Relaxed structures: Pnnm In4Te3(100) on R-3m RbErS2(10-14)

2 cells of In4Te3(100) on 4 of RbErS2(10-14), with [001] along [20-2-1]; the film is strained by +1.4% and +0.0% in the plane and −0.2% along its normal. The learned potential PET-MAD placed the film on the substrate, for up to three pairs of terminations. DFT then relaxed up to 6 Å on each side of the interface, with the rest of the substrate held and the rest of the film rigid, and the same atoms of each slab alone.

The interface (28 Er, 64 In, 28 Rb, 56 S and 48 Te atoms), relaxed in r2SCAN+rVV10:
224
Lattice="0 8.9001 0 -15.9971 0 0 0 0 60.48" pbc="T T F"
Rb -15.991 6.866 7.904
Rb -11.992 6.866 7.904
Rb -7.993 6.866 7.904
Rb -3.993 6.866 7.904
S -13.996 0.622 7.953
S -9.996 0.622 7.953
S -5.997 0.622 7.953
S -1.998 0.622 7.953
Er -11.998 2.354 8.396
Er -7.999 2.354 8.396
Er -3.999 2.354 8.396
Er 0 2.354 8.396
S -13.996 4.267 8.383
S -9.997 4.267 8.383
S -5.998 4.267 8.383
S -1.998 4.267 8.383
S -11.997 2.446 11.042
S -7.998 2.446 11.042
S -3.999 2.446 11.042
S 0.001 2.446 11.042
Er -13.998 4.362 11.147
Er -9.999 4.362 11.147
Er -6 4.362 11.147
Er -2 4.362 11.147
Rb -13.995 8.732 11.136
Rb -9.996 8.732 11.136
Rb -5.997 8.732 11.136
Rb -1.997 8.732 11.136
S -11.998 6.201 11.357
S -7.999 6.201 11.357
S -3.999 6.201 11.357
S 0 6.201 11.357
S -13.998 4.314 13.934
S -9.998 4.314 13.934
S -5.999 4.314 13.934
S -2 4.314 13.934
Rb -11.998 1.712 14.163
Rb -7.999 1.712 14.163
Rb -3.999 1.712 14.163
Rb 0 1.712 14.163
Er -11.998 6.162 14.163
Er -7.999 6.162 14.163
Er -3.999 6.162 14.163
Er 0 6.162 14.163
S -13.998 8.009 14.392
S -9.998 8.009 14.392
S -5.999 8.009 14.392
S -2 8.009 14.392
S -11.998 6.111 16.895
S -7.999 6.111 16.895
S -3.999 6.111 16.895
S 0 6.111 16.895
Rb -13.998 3.509 17.124
Rb -9.998 3.509 17.124
Rb -5.999 3.509 17.124
Rb -2 3.509 17.124
Er -13.998 7.959 17.124
Er -9.998 7.959 17.124
Er -5.999 7.959 17.124
Er -2 7.959 17.124
S -11.998 0.907 17.353
S -7.999 0.907 17.353
S -3.999 0.907 17.353
S 0 0.907 17.353
S -13.998 7.908 19.855
S -9.998 7.908 19.855
S -5.999 7.908 19.855
S -2 7.908 19.855
Er -11.998 0.856 20.085
Er -7.999 0.856 20.085
Er -3.999 0.856 20.085
Er 0 0.856 20.085
Rb -11.998 5.306 20.085
Rb -7.999 5.306 20.085
Rb -3.999 5.306 20.085
Rb 0 5.306 20.085
S -13.998 2.704 20.313
S -9.998 2.704 20.313
S -5.999 2.704 20.313
S -2 2.704 20.313
S -11.981 0.804 22.804
S -7.97 0.828 22.802
S -4.014 0.831 22.835
S -0.028 0.805 22.831
Rb -14.01 7.131 22.925
Er -14.005 2.626 23.013
Er -10.013 2.656 23.044
Er -6.003 2.659 23.04
Er -1.975 2.647 23.105
Rb -10.034 7.119 23.053
Rb -5.99 7.112 23.114
Rb -1.963 7.125 23.132
S -11.994 4.499 23.159
S -0.025 4.493 23.249
S -7.959 4.503 23.32
S -4.019 4.49 23.441
S -13.963 2.604 25.645
S -10.061 2.667 25.73
Er -12.088 4.526 25.799
Rb -8.096 0.015 25.857
S -1.914 2.66 25.923
Er -15.798 4.526 25.938
S -13.957 6.376 25.89
Rb -3.984 0.038 25.975
Er -8.155 4.487 26.035
S -6.032 2.625 26.14
Rb -11.96 0.109 26.159
Er -3.914 4.458 26.156
S -10.105 6.295 26.22
Rb -15.895 0.086 26.328
S -6.037 6.297 26.439
S -1.882 6.298 26.354
In -6.596 2.146 28.843
Te -14.018 4.383 28.771
In -6.69 6.584 28.924
In -10.865 6.499 29.04
In -1.704 6.585 28.985
Te -8.49 4.312 29.1
In -1.698 2.2 29.223
Te -3.567 4.375 29.249
Te -13.708 8.839 29.155
Te -8.537 8.86 29.182
Te -3.464 8.855 29.299
In -11.082 1.95 30.019
In -15.021 2.19 30.298
In -15.128 6.601 30.26
In -5.145 2.172 31.306
In -5.157 6.681 31.277
In -9.22 6.665 32.233
In -8.998 2.235 32.37
Te -6.683 4.416 32.632
Te -6.716 8.866 32.648
Te -11.877 4.412 32.677
Te -11.907 8.853 32.709
In -2.827 2.183 32.839
Te -1.076 4.415 32.773
In -13.846 6.601 32.805
In -2.841 6.647 32.811
Te -1.058 8.863 32.798
In -13.817 2.208 32.861
In -5.752 4.427 35.31
In -5.752 8.877 35.31
Te -9.114 2.203 35.395
In -10.917 4.444 35.435
Te -9.114 6.653 35.395
In -10.917 8.894 35.435
Te -3.861 2.189 35.506
Te -3.861 6.639 35.506
Te -14.694 2.166 35.558
Te -14.694 6.616 35.558
In -1.2 0.025 35.967
In -1.2 4.476 35.967
In -13.246 4.388 36.971
In -13.246 8.838 36.971
In -7.352 4.417 37.627
In -7.352 8.867 37.627
In -3.406 4.314 38.644
In -3.406 8.765 38.644
Te -5.898 2.179 39.043
Te -5.898 6.629 39.043
Te -0.732 2.16 39.094
Te -0.732 6.61 39.094
Te -11.475 2.138 39.203
In -9.672 4.348 39.172
Te -11.475 6.588 39.203
In -9.672 8.798 39.172
In -14.835 4.364 39.296
In -14.835 8.814 39.296
In -6.84 2.139 41.713
In -6.84 6.589 41.713
In -1.674 2.126 41.836
Te -3.476 4.366 41.805
In -1.674 6.576 41.836
Te -3.476 8.816 41.805
Te -8.731 4.382 41.915
Te -8.731 8.832 41.915
Te -13.892 4.399 41.964
Te -13.892 8.849 41.964
In -11.404 2.101 42.363
In -11.404 6.551 42.363
In -15.346 2.18 43.374
In -15.346 6.63 43.374
In -5.247 2.145 44.038
In -5.247 6.596 44.038
In -9.208 2.255 45.041
In -9.208 6.705 45.041
Te -6.699 4.39 45.446
Te -6.699 8.841 45.446
Te -11.857 4.413 45.496
Te -11.857 8.863 45.496
In -2.921 2.225 45.574
Te -1.12 4.434 45.608
In -2.921 6.675 45.574
Te -1.12 8.884 45.608
In -13.751 2.206 45.696
In -13.751 6.656 45.696
Te -9.172 2.199 48.171
In -10.974 4.429 48.218
In -5.766 4.393 48.16
Te -9.172 6.649 48.171
In -5.766 8.843 48.16
In -10.974 8.879 48.218
Te -14.563 2.182 48.338
Te -3.825 2.16 48.314
Te -14.563 6.632 48.338
Te -3.825 6.61 48.314
In -0.764 4.412 48.567
In -0.764 8.862 48.567
In -13.032 4.378 50.166
In -13.032 8.828 50.166
In -7.135 4.382 50.642
In -7.135 8.832 50.642
In -3.418 3.828 51.334
In -15.612 4.423 51.331
In -3.418 8.278 51.334
In -15.612 8.873 51.331
In -9.887 4.438 51.395
In -9.887 8.888 51.395
Te -11.65 2.204 52.067
Te -6.119 2.158 52.111
Te -6.119 6.608 52.111
Te -11.65 6.654 52.067
Te -0.823 2.198 52.567
Te -0.823 6.648 52.567

The strained slab of Pnnm In4Te3(100) alone (64 In and 48 Te atoms), relaxed in r2SCAN+rVV10:
112
Lattice="0 8.9001 0 -15.9971 0 0 0 0 38.4" pbc="T T F"
Te -8.859 0.017 7.152
Te -8.859 4.467 7.152
Te -13.954 4.433 7.527
Te -13.954 8.883 7.527
Te -3.512 4.372 7.562
Te -3.512 8.822 7.561
In -1.81 2.149 8.334
In -7.562 2.219 8.302
In -1.809 6.599 8.334
In -7.562 6.67 8.302
In -11.341 1.506 8.548
In -11.34 5.955 8.549
In -15.018 2.207 8.958
In -15.017 6.657 8.958
In -5.058 2.711 9.593
In -5.058 7.161 9.591
In -8.823 2.397 11.096
In -8.824 6.847 11.095
Te -6.616 0.112 11.372
Te -11.834 4.383 11.406
Te -6.616 4.562 11.372
Te -11.834 8.833 11.406
In -13.794 2.168 11.519
In -2.986 2.203 11.479
Te -1.179 4.446 11.524
In -13.793 6.618 11.519
In -2.986 6.653 11.479
Te -1.179 8.896 11.524
In -5.744 0 14
In -5.744 4.45 14
In -10.909 0.016 14.124
Te -9.106 2.226 14.085
In -10.909 4.466 14.124
Te -9.106 6.676 14.085
Te -14.686 2.188 14.248
Te -3.853 2.211 14.196
Te -14.686 6.638 14.248
Te -3.853 6.661 14.196
In -1.192 0.048 14.656
In -1.192 4.498 14.656
In -13.238 4.411 15.66
In -13.238 8.861 15.66
In -7.344 4.439 16.316
In -7.344 8.889 16.316
In -3.398 4.337 17.333
In -3.398 8.787 17.333
Te -5.89 2.201 17.733
Te -5.89 6.652 17.733
Te -0.724 2.183 17.783
Te -0.724 6.633 17.783
Te -11.467 2.16 17.892
In -9.664 4.37 17.861
Te -11.467 6.61 17.892
In -9.664 8.82 17.861
In -14.827 4.386 17.985
In -14.827 8.836 17.985
In -6.832 2.161 20.402
In -6.832 6.611 20.402
In -1.666 2.149 20.525
Te -3.468 4.389 20.495
In -1.666 6.599 20.525
Te -3.468 8.839 20.495
Te -8.723 4.405 20.605
Te -8.723 8.855 20.605
Te -13.883 4.421 20.654
Te -13.883 8.871 20.654
In -11.395 2.123 21.053
In -11.395 6.573 21.053
In -15.338 2.202 22.064
In -15.338 6.652 22.064
In -5.239 2.168 22.727
In -5.239 6.618 22.727
In -9.2 2.278 23.73
In -9.2 6.728 23.73
Te -6.691 4.413 24.135
Te -6.691 8.863 24.135
Te -11.848 4.435 24.186
Te -11.848 8.885 24.186
Te -1.112 0.006 24.298
In -2.913 2.247 24.264
Te -1.112 4.456 24.298
In -2.913 6.697 24.264
In -13.743 2.228 24.385
In -13.743 6.678 24.385
In -10.966 0.001 26.907
Te -9.164 2.221 26.861
In -5.758 4.415 26.85
In -10.966 4.451 26.907
Te -9.164 6.671 26.861
In -5.758 8.865 26.85
Te -14.555 2.205 27.028
Te -3.816 2.182 27.004
Te -3.816 6.632 27.004
Te -14.555 6.655 27.028
In -0.756 4.435 27.256
In -0.756 8.885 27.256
In -13.024 4.4 28.855
In -13.024 8.85 28.855
In -7.126 4.404 29.331
In -7.126 8.854 29.331
In -3.41 3.85 30.024
In -15.603 4.445 30.021
In -3.41 8.3 30.024
In -15.603 8.895 30.021
In -9.879 0.011 30.085
In -9.879 4.461 30.085
Te -11.642 2.227 30.757
Te -6.111 2.18 30.801
Te -6.111 6.631 30.801
Te -11.642 6.676 30.757
Te -0.815 2.22 31.256
Te -0.815 6.671 31.256

The interface (28 Er, 64 In, 28 Rb, 56 S and 48 Te atoms), relaxed in r2SCAN+rVV10:
224
Lattice="0 8.9001 0 -15.9971 0 0 0 0 57.6" pbc="T T F"
Rb -15.991 6.866 6.603
Rb -11.992 6.866 6.603
Rb -7.993 6.866 6.603
Rb -3.993 6.866 6.603
S -13.996 0.622 6.652
S -9.996 0.622 6.652
S -5.997 0.622 6.652
S -1.998 0.622 6.652
Er -11.998 2.354 7.095
Er -7.999 2.354 7.095
Er -3.999 2.354 7.095
Er 0 2.354 7.095
S -13.996 4.267 7.082
S -9.997 4.267 7.082
S -5.998 4.267 7.082
S -1.998 4.267 7.082
S -11.997 2.446 9.741
S -7.998 2.446 9.741
S -3.999 2.446 9.741
S 0.001 2.446 9.741
Er -13.998 4.362 9.846
Er -9.999 4.362 9.846
Er -6 4.362 9.846
Er -2 4.362 9.846
Rb -13.995 8.732 9.835
Rb -9.996 8.732 9.835
Rb -5.997 8.732 9.835
Rb -1.997 8.732 9.835
S -11.998 6.201 10.056
S -7.999 6.201 10.056
S -3.999 6.201 10.056
S 0 6.201 10.056
S -13.998 4.314 12.633
S -9.998 4.314 12.633
S -5.999 4.314 12.633
S -2 4.314 12.633
Rb -11.998 1.712 12.862
Rb -7.999 1.712 12.862
Rb -3.999 1.712 12.862
Rb 0 1.712 12.862
Er -11.998 6.162 12.862
Er -7.999 6.162 12.862
Er -3.999 6.162 12.862
Er 0 6.162 12.862
S -13.998 8.009 13.091
S -9.998 8.009 13.091
S -5.999 8.009 13.091
S -2 8.009 13.091
S -11.998 6.111 15.594
S -7.999 6.111 15.594
S -3.999 6.111 15.594
S 0 6.111 15.594
Rb -13.998 3.509 15.823
Rb -9.998 3.509 15.823
Rb -5.999 3.509 15.823
Rb -2 3.509 15.823
Er -13.998 7.959 15.823
Er -9.998 7.959 15.823
Er -5.999 7.959 15.823
Er -2 7.959 15.823
S -11.998 0.907 16.052
S -7.999 0.907 16.052
S -3.999 0.907 16.052
S 0 0.907 16.052
S -13.998 7.908 18.554
S -9.998 7.908 18.554
S -5.999 7.908 18.554
S -2 7.908 18.554
Er -11.998 0.856 18.783
Er -7.999 0.856 18.783
Er -3.999 0.856 18.783
Er 0 0.856 18.783
Rb -11.998 5.306 18.783
Rb -7.999 5.306 18.783
Rb -3.999 5.306 18.783
Rb 0 5.306 18.783
S -13.998 2.704 19.012
S -9.998 2.704 19.012
S -5.999 2.704 19.012
S -2 2.704 19.012
S -15.995 0.82 21.544
S -12.002 0.814 21.545
S -7.99 0.818 21.534
S -3.999 0.821 21.532
Er -14.005 2.607 21.712
Er -9.957 2.634 21.743
Rb -2.017 7.135 21.732
Rb -14.007 7.159 21.73
Rb -9.966 7.155 21.746
Er -5.99 2.673 21.765
Er -2.033 2.659 21.756
Rb -5.996 7.136 21.775
S -12.02 4.504 21.899
S -3.996 4.519 21.94
S -15.958 4.497 21.966
S -8.015 4.519 21.963
S -10.021 2.686 24.445
S -5.999 2.697 24.464
S -2.005 2.696 24.457
Er -11.921 4.534 24.471
S -13.985 2.676 24.61
Er -0.086 4.536 24.586
Er -7.978 4.519 24.658
Er -4.03 4.551 24.662
S -13.992 6.327 24.828
S -2.001 6.31 24.821
Rb -11.886 0.105 24.93
Rb -4.026 0.104 24.882
Rb -0.109 0.097 24.93
S -10.028 6.342 24.877
S -6.016 6.297 24.883
Rb -7.896 0.126 24.973
In -13.408 2.423 27.242
In -13.42 6.496 27.346
In -10.64 6.45 27.633
In -1.74 6.704 27.828
In -1.762 2.058 27.888
Te -8.814 4.327 27.993
Te -3.936 4.39 28.005
In -6.207 2.125 28.14
In -6.27 6.588 28.067
Te -14.727 0.005 28.202
Te -9.232 8.829 28.201
In -10.779 2.286 28.254
Te -15.148 4.427 28.254
Te -4.053 8.792 28.369
Te -11.861 6.576 30.796
Te -11.873 2.227 30.95
In -3.066 4.42 30.907
Te -1.258 2.18 30.979
In -13.752 4.453 30.962
In -13.666 8.807 30.97
Te -6.79 2.162 31.122
Te -6.768 6.627 31.135
Te -1.206 6.602 31.087
In -3.014 8.813 31.06
In -9.099 4.457 31.524
In -9.16 8.772 31.524
In -5.377 4.391 32.52
In -5.377 8.841 32.52
In -15.48 4.363 33.176
In -15.48 8.813 33.176
In -11.534 0.015 34.193
In -11.534 4.465 34.193
Te -14.026 2.151 34.593
Te -8.86 2.17 34.643
Te -14.026 6.601 34.593
Te -8.86 6.62 34.643
In -1.803 4.431 34.721
In -1.803 8.882 34.721
Te -3.606 2.192 34.752
In -6.966 4.416 34.845
Te -3.606 6.642 34.752
In -6.966 8.866 34.845
In -14.968 2.191 37.262
In -14.968 6.641 37.262
In -9.802 2.203 37.385
Te -11.604 4.413 37.355
In -9.802 6.653 37.385
Te -11.604 8.863 37.355
Te -6.022 4.381 37.514
Te -0.862 4.397 37.465
Te -6.022 8.831 37.514
Te -0.862 8.848 37.465
In -3.534 2.229 37.913
In -3.534 6.679 37.913
In -7.477 2.15 38.924
In -7.477 6.6 38.924
In -13.375 2.184 39.587
In -13.375 6.634 39.587
In -1.339 2.074 40.59
In -1.339 6.524 40.59
Te -14.827 4.389 40.995
Te -3.987 4.367 41.046
Te -14.827 8.839 40.995
Te -3.987 8.817 41.046
In -11.049 2.105 41.124
In -11.049 6.555 41.124
In -5.882 2.124 41.245
Te -9.248 4.346 41.157
In -5.882 6.574 41.245
Te -9.248 8.796 41.157
In -13.88 4.352 43.667
In -13.88 8.802 43.667
Te -1.245 2.126 43.752
In -3.048 4.336 43.792
Te -1.245 6.577 43.752
In -3.048 8.786 43.792
Te -11.989 2.141 43.863
Te -6.825 2.164 43.915
Te -11.989 6.591 43.863
Te -6.825 6.614 43.915
In -9.328 4.304 44.324
In -9.328 8.754 44.324
In -5.377 4.391 45.328
In -5.377 8.841 45.328
In -15.48 4.363 45.984
In -15.48 8.813 45.984
In -11.7 4.368 47.023
In -11.7 8.819 47.023
Te -14.025 2.139 47.334
Te -14.025 6.589 47.334
Te -3.583 2.141 47.537
Te -3.583 6.591 47.537
Te -8.904 2.138 47.566
In -6.985 4.361 47.638
In -1.765 4.363 47.575
Te -8.904 6.588 47.566
In -6.985 8.811 47.638
In -1.765 8.813 47.575
In -10.232 2.14 50.162
In -10.232 6.59 50.162
In -14.611 2.149 50.341
Te -5.832 4.366 50.318
Te -0.813 4.37 50.294
In -14.611 6.599 50.341
Te -5.832 8.816 50.318
Te -0.813 8.82 50.294
Te -11.911 4.366 50.397
Te -11.911 8.816 50.397
In -3.034 2.146 50.712
In -3.034 6.596 50.712
In -7.532 2.145 50.978
In -7.532 6.595 50.978

The strained slab of Pnnm In4Te3(100) alone (64 In and 48 Te atoms), relaxed in r2SCAN+rVV10:
112
Lattice="0 8.9001 0 -15.9971 0 0 0 0 38.4" pbc="T T F"
In -13.515 2.178 6.835
In -1.723 2.176 8.267
In -1.404 6.628 8.313
In -13.179 6.628 8.364
In -11.028 2.175 8.625
Te -4.213 4.438 8.606
Te -4.214 8.819 8.607
Te -14.83 0.024 8.719
Te -8.831 0.057 8.725
Te -14.83 4.332 8.72
Te -8.83 4.295 8.722
In -10.417 6.625 8.723
In -6.121 2.179 8.995
In -6.349 6.628 8.963
Te -1.395 2.178 11.35
In -3.197 4.416 11.333
In -3.197 8.841 11.332
In -13.837 0.023 11.415
In -13.835 4.322 11.415
Te -11.97 6.622 11.435
Te -1.376 6.628 11.405
Te -11.903 2.172 11.549
Te -6.857 2.175 11.788
Te -6.881 6.625 11.808
In -9.266 4.368 11.938
In -9.266 8.871 11.94
In -5.371 4.395 13.067
In -5.371 8.845 13.067
In -15.474 4.367 13.723
In -15.474 8.817 13.723
In -11.529 0.019 14.74
In -11.529 4.469 14.74
Te -14.02 2.154 15.139
Te -14.02 6.604 15.139
Te -8.854 2.173 15.19
Te -8.854 6.623 15.19
Te -3.6 2.196 15.299
In -1.797 4.435 15.268
Te -3.6 6.646 15.299
In -1.797 8.885 15.268
In -6.96 4.42 15.392
In -6.96 8.87 15.392
In -14.962 2.195 17.809
In -14.962 6.645 17.809
In -9.796 2.207 17.932
Te -11.598 4.417 17.901
In -9.796 6.657 17.932
Te -11.598 8.867 17.901
Te -0.856 4.401 18.012
Te -0.856 8.851 18.012
Te -6.017 4.384 18.06
Te -6.017 8.834 18.06
In -3.529 2.232 18.459
In -3.529 6.682 18.459
In -7.471 2.153 19.47
In -7.471 6.603 19.47
In -13.369 2.188 20.134
In -13.369 6.638 20.134
In -1.334 2.078 21.137
In -1.334 6.528 21.137
Te -14.822 4.393 21.542
Te -14.822 8.843 21.542
Te -3.982 4.37 21.593
Te -3.982 8.82 21.593
In -11.043 2.109 21.671
Te -9.243 4.35 21.704
In -11.043 6.559 21.671
Te -9.243 8.8 21.704
In -5.876 2.127 21.792
In -5.876 6.577 21.792
In -13.875 4.356 24.214
In -13.875 8.806 24.214
Te -1.239 2.13 24.299
In -3.042 4.34 24.338
Te -1.239 6.58 24.299
In -3.042 8.79 24.338
Te -11.983 2.144 24.41
Te -11.983 6.595 24.41
Te -6.82 2.168 24.462
Te -6.82 6.618 24.462
In -9.322 4.308 24.87
In -9.322 8.758 24.87
In -5.371 4.395 25.874
In -5.371 8.845 25.874
In -15.474 4.367 26.53
In -15.474 8.817 26.53
In -11.694 4.372 27.57
In -11.694 8.822 27.57
Te -14.019 2.142 27.88
Te -14.019 6.592 27.88
Te -8.899 2.142 28.112
Te -3.577 2.144 28.083
In -1.76 4.367 28.122
Te -8.899 6.592 28.112
Te -3.577 6.594 28.083
In -1.76 8.817 28.122
In -6.979 4.364 28.185
In -6.979 8.815 28.185
In -10.226 2.144 30.708
In -10.226 6.594 30.708
Te -0.807 4.374 30.841
Te -0.807 8.824 30.841
In -14.605 2.153 30.887
Te -11.906 4.37 30.944
Te -5.826 4.37 30.864
In -14.605 6.603 30.887
Te -11.906 8.82 30.944
Te -5.826 8.819 30.864
In -3.028 2.15 31.259
In -3.028 6.6 31.259
In -7.527 2.149 31.525
In -7.527 6.599 31.525
